Relaxed point defects in ZnBeO2 (I-42d)

Each is one defect in a periodic cell, named by the atoms that it adds and removes. Nearby atoms may have rearranged, and its site needn't be the most stable one. Unless it was free, the lattice is the bulk crystal's, which may come from another functional.

One interstitial Au atom (AuBe24O48Zn24, charge +3), loosely relaxed in r2SCAN:
97
Lattice="-6.384 -6.384 -3.9578 6.384 -6.384 -3.9578 4.256 -4.256 7.9156" pbc="T T T"
Zn -0.005 -10.661 -5.995
O 1.069 -13.558 -4.959
O -3.203 -9.326 -4.971
O 1.058 -9.296 -4.953
Zn 2.09 -10.827 -4.094
Be 0.019 -12.749 -3.977
Be -0.171 -8.485 -4.048
Be 4.431 -8.531 -4.04
O 0.628 -7.267 -3.157
O 3.64 -9.748 -3.134
O 0.798 -11.686 -2.971
O -0.815 -9.547 -3.006
O -3.475 -7.458 -3.016
O 5.071 -7.466 -2.993
O -5.048 -5.32 -2.981
O -0.824 -5.282 -3.004
O 3.474 -5.315 -2.959
Au 2.128 -8.499 -2.931
Zn 2.13 -12.794 -2.001
Be 4.31 -10.719 -1.975
Be -0.058 -10.642 -2.033
Zn -2.178 -8.515 -2.016
Zn 6.422 -8.511 -2.008
Be -4.251 -6.419 -2.029
Be 4.312 -6.37 -2.022
Be -0.05 -6.309 -1.988
Zn -2.136 -4.239 -2.003
Zn 2.109 -4.225 -2.013
O -3.159 -5.634 -1.06
O -1.006 -2.941 -1.059
O 3.182 -15.701 -0.971
O 3.19 -11.451 -1.009
O -1.088 -11.419 -1.021
O 5.354 -9.88 -1.022
O -1.079 -7.169 -1.044
O 1.075 -5.585 -1.023
O 5.34 -5.576 -1.008
O 0.948 -9.905 -0.902
O 3.323 -7.107 -0.878
Zn 2.132 -8.504 -0.591
Be 2.145 -14.886 0.001
Zn 4.265 -12.786 -0.015
Be 2.125 -10.812 0.016
Be 6.414 -10.665 -0.013
Zn -4.258 -8.505 -0.013
Be -2.129 -6.396 -0.024
Be 2.124 -6.209 0.025
Zn 0.01 -4.259 -0.006
Zn 4.248 -4.253 -0.041
Be 2.12 -2.142 -0.034
Zn 4.525 -8.563 0.073
Zn -0.272 -8.486 0.064
O 2.925 -9.567 0.927
O 1.316 -7.461 0.928
O 2.94 -13.832 0.985
O 1.306 -11.754 0.968
O 5.585 -11.707 0.975
O -1.394 -9.633 1.041
O 7.178 -9.58 0.989
O -2.917 -7.457 0.975
O 5.647 -7.38 1.019
O -1.3 -5.363 0.967
O 2.926 -5.271 0.999
O 1.33 -3.198 0.971
Be 6.381 -12.768 1.913
Zn 8.547 -10.613 1.942
Be 2.089 -12.797 1.952
Zn 0.008 -10.663 1.97
Zn 4.261 -10.662 1.973
Be -2.161 -8.524 2.003
Be 2.115 -8.51 2.031
Be 6.42 -8.471 1.969
Zn -0.002 -6.388 2.006
Zn 4.238 -6.367 1.961
Be 2.122 -4.228 1.985
O 3.122 -11.95 2.891
O 1.056 -9.307 2.939
O 5.272 -9.252 2.878
O 3.169 -7.698 2.927
O 7.44 -11.978 2.981
O -1.065 -7.725 2.952
O 7.465 -7.724 2.972
O 1.071 -5.066 2.954
O 3.182 -3.447 2.969
Zn 6.424 -10.418 3.839
Zn -2.095 -10.651 3.917
Be -0.005 -8.517 3.939
Be 4.228 -8.48 3.921
Zn 2.125 -6.388 3.947
Zn 6.359 -6.384 3.897
Be 4.222 -4.27 3.946
Zn 2.103 -10.628 3.953
O 0.785 -7.445 4.934
O 5.053 -7.444 4.887
O 3.436 -5.334 4.932
Be 4.285 -6.388 5.886
O 5.324 -5.6 6.894

One interstitial Au atom (AuBe24O48Zn24, charge +1), loosely relaxed in r2SCAN:
97
Lattice="-6.384 -6.384 -3.9578 6.384 -6.384 -3.9578 4.256 -4.256 7.9156" pbc="T T T"
Zn -0.005 -10.663 -6.038
O 1.014 -9.298 -5.074
O 1.067 -13.547 -4.965
O -3.198 -9.35 -4.953
Zn 2.055 -10.721 -4.097
Be -0.109 -8.503 -4.055
Be 4.374 -8.516 -4.058
Zn 2.122 -14.869 -3.974
Be 0.026 -12.727 -3.971
Zn -2.107 -10.651 -3.976
O 0.594 -7.277 -3.15
O 3.675 -9.736 -3.141
O 0.805 -11.675 -2.96
O -0.798 -9.558 -2.99
O -3.465 -7.46 -3.007
O 5.06 -7.451 -2.993
O -5.042 -5.346 -3.016
O -0.841 -5.267 -2.991
O 3.469 -5.327 -2.966
Au 2.128 -8.494 -2.868
Zn 2.122 -12.773 -1.999
Be 4.294 -10.693 -1.999
Be -0.03 -10.631 -1.973
Zn -2.15 -8.514 -2.023
Zn 6.402 -8.493 -2.013
Be -4.253 -6.403 -2.027
Be 4.289 -6.374 -1.973
Be -0.041 -6.324 -2.009
Zn 2.121 -4.251 -2.017
Zn -2.148 -4.226 -1.986
O -0.996 -2.932 -1.058
O 3.177 -15.699 -0.986
O -1.115 -11.446 -1.028
O 3.174 -11.436 -1.005
O 5.349 -9.865 -1.027
O -1.092 -7.156 -1.031
O -3.189 -5.604 -1.035
O 1.077 -5.587 -1.011
O 5.369 -5.556 -1.014
O 0.888 -9.964 -0.768
O 3.367 -7.045 -0.764
Zn 2.126 -8.507 -0.561
Zn 4.247 -12.778 -0.019
Be 2.078 -10.805 0.032
Be 6.404 -10.647 -0.022
Zn -0.252 -8.491 0.049
Zn 4.504 -8.528 0.041
Be -2.139 -6.376 -0.017
Be 2.163 -6.213 0.032
Zn 0.002 -4.26 -0.009
Be 2.125 -2.145 -0.031
O 5.581 -11.694 0.938
O 2.915 -13.84 0.954
O 1.302 -11.793 0.998
O -1.409 -9.622 1.038
O 2.934 -9.582 0.963
O 7.174 -9.559 0.962
O -2.925 -7.443 0.981
O 1.319 -7.449 0.97
O 5.659 -7.383 1.023
O -1.293 -5.371 0.98
O 2.914 -5.239 1.028
O 1.318 -3.183 0.978
Be 6.383 -12.767 1.887
Zn 0.002 -10.664 1.943
Zn 8.554 -10.608 1.899
Zn 4.229 -6.379 1.94
Be 2.093 -12.821 1.958
Zn 4.269 -10.676 1.979
Be -2.168 -8.519 1.998
Be 2.125 -8.52 2.034
Be 6.415 -8.485 1.969
Zn 0.001 -6.385 2.017
Be 2.12 -4.212 1.994
O 7.503 -11.972 2.836
O 3.123 -11.972 2.895
O 1.058 -9.324 2.93
O 5.301 -9.286 2.905
O 3.185 -7.712 2.934
O -1.075 -7.729 2.953
O 7.46 -7.725 2.96
O 1.077 -5.055 2.964
O 3.183 -3.427 2.974
Zn 6.465 -10.539 3.821
Zn 2.123 -10.639 3.947
Be -0.005 -8.534 3.925
Be 4.244 -8.501 3.93
Be 8.513 -8.514 3.95
Zn 6.355 -6.387 3.89
Be 4.227 -4.276 3.935
Zn 2.135 -6.392 3.952
O 0.786 -7.464 4.895
O 5.064 -7.458 4.895
O 3.466 -5.341 4.908
Be 4.289 -6.395 5.882
O 5.331 -5.605 6.89
Zn 4.267 -4.278 7.865

One interstitial Au atom (AuBe24O48Zn24, charge +2, atomic moments summing to 0.9 μB), loosely relaxed in r2SCAN:
97
Lattice="-6.384 -6.384 -3.9578 6.384 -6.384 -3.9578 4.256 -4.256 7.9156" pbc="T T T"
Zn -0.003 -10.658 -6.007
O 1.066 -13.553 -4.961
O -3.202 -9.339 -4.965
O 1.04 -9.296 -5.006
Zn 2.08 -10.782 -4.096
Be -0.144 -8.492 -4.055
Be 0.024 -12.738 -3.97
Zn -2.122 -10.637 -3.986
Be 4.409 -8.526 -4.05
O 0.611 -7.269 -3.161
O 3.656 -9.741 -3.137
O 0.804 -11.676 -2.962
O -0.803 -9.549 -2.994
O -3.469 -7.459 -3.014
O 5.066 -7.46 -2.99
O -5.048 -5.334 -2.996
O -0.836 -5.27 -2.999
O 3.469 -5.324 -2.96
Au 2.134 -8.505 -2.905
Zn 2.129 -12.784 -2
Be 4.306 -10.709 -1.991
Be -0.044 -10.634 -1.998
Zn -2.167 -8.511 -2.021
Zn 6.414 -8.505 -2.01
Be -4.252 -6.413 -2.028
Be 4.304 -6.371 -1.996
Be -0.047 -6.316 -2.006
Zn -2.146 -4.234 -1.999
Zn 2.11 -4.237 -2.015
O -1.001 -2.94 -1.063
O 3.178 -15.701 -0.977
O -1.102 -11.432 -1.021
O 3.183 -11.443 -1.009
O 5.349 -9.871 -1.023
O -1.081 -7.167 -1.04
O -3.17 -5.625 -1.048
O 1.074 -5.589 -1.02
O 5.355 -5.564 -1.005
O 0.925 -9.926 -0.831
O 3.338 -7.085 -0.824
Zn 2.134 -8.509 -0.566
Be 2.137 -14.893 -0.001
Zn 4.255 -12.78 -0.015
Be 2.105 -10.808 0.025
Be 6.409 -10.656 -0.017
Zn -4.262 -8.496 -0.018
Be -2.13 -6.391 -0.021
Be 2.139 -6.214 0.029
Zn 0.004 -4.26 -0.008
Be 2.122 -2.144 -0.033
Zn -0.269 -8.487 0.064
Zn 4.514 -8.547 0.063
O 2.929 -9.573 0.944
O 1.319 -7.459 0.941
O 2.928 -13.837 0.971
O 1.302 -11.77 0.981
O 5.582 -11.7 0.959
O -1.401 -9.629 1.041
O 7.176 -9.568 0.975
O -2.923 -7.454 0.977
O 5.65 -7.381 1.022
O -1.291 -5.374 0.974
O 2.92 -5.256 1.009
O 1.324 -3.192 0.973
Be 6.384 -12.766 1.902
Zn 8.551 -10.612 1.919
Be 2.09 -12.807 1.953
Zn 0.006 -10.663 1.96
Zn 4.264 -10.668 1.976
Be -2.165 -8.523 2.002
Be 2.119 -8.515 2.032
Be 6.419 -8.476 1.968
Zn 0.002 -6.391 2.011
Zn 4.231 -6.368 1.953
Be 2.121 -4.222 1.988
O 3.121 -11.958 2.892
O 7.476 -11.974 2.91
O 1.055 -9.314 2.935
O 5.285 -9.266 2.889
O 3.174 -7.702 2.93
O -1.071 -7.727 2.953
O 7.463 -7.722 2.968
O 1.074 -5.062 2.959
O 3.183 -3.436 2.969
Zn 6.449 -10.47 3.812
Zn -2.108 -10.654 3.912
Zn 2.111 -10.63 3.948
Be -0.008 -8.526 3.934
Be 4.233 -8.489 3.924
Zn 2.129 -6.388 3.949
Zn 6.355 -6.385 3.895
Be 4.222 -4.273 3.942
O 0.784 -7.453 4.914
O 5.06 -7.452 4.888
O 3.451 -5.34 4.92
Be 4.288 -6.393 5.884
O 5.328 -5.601 6.891
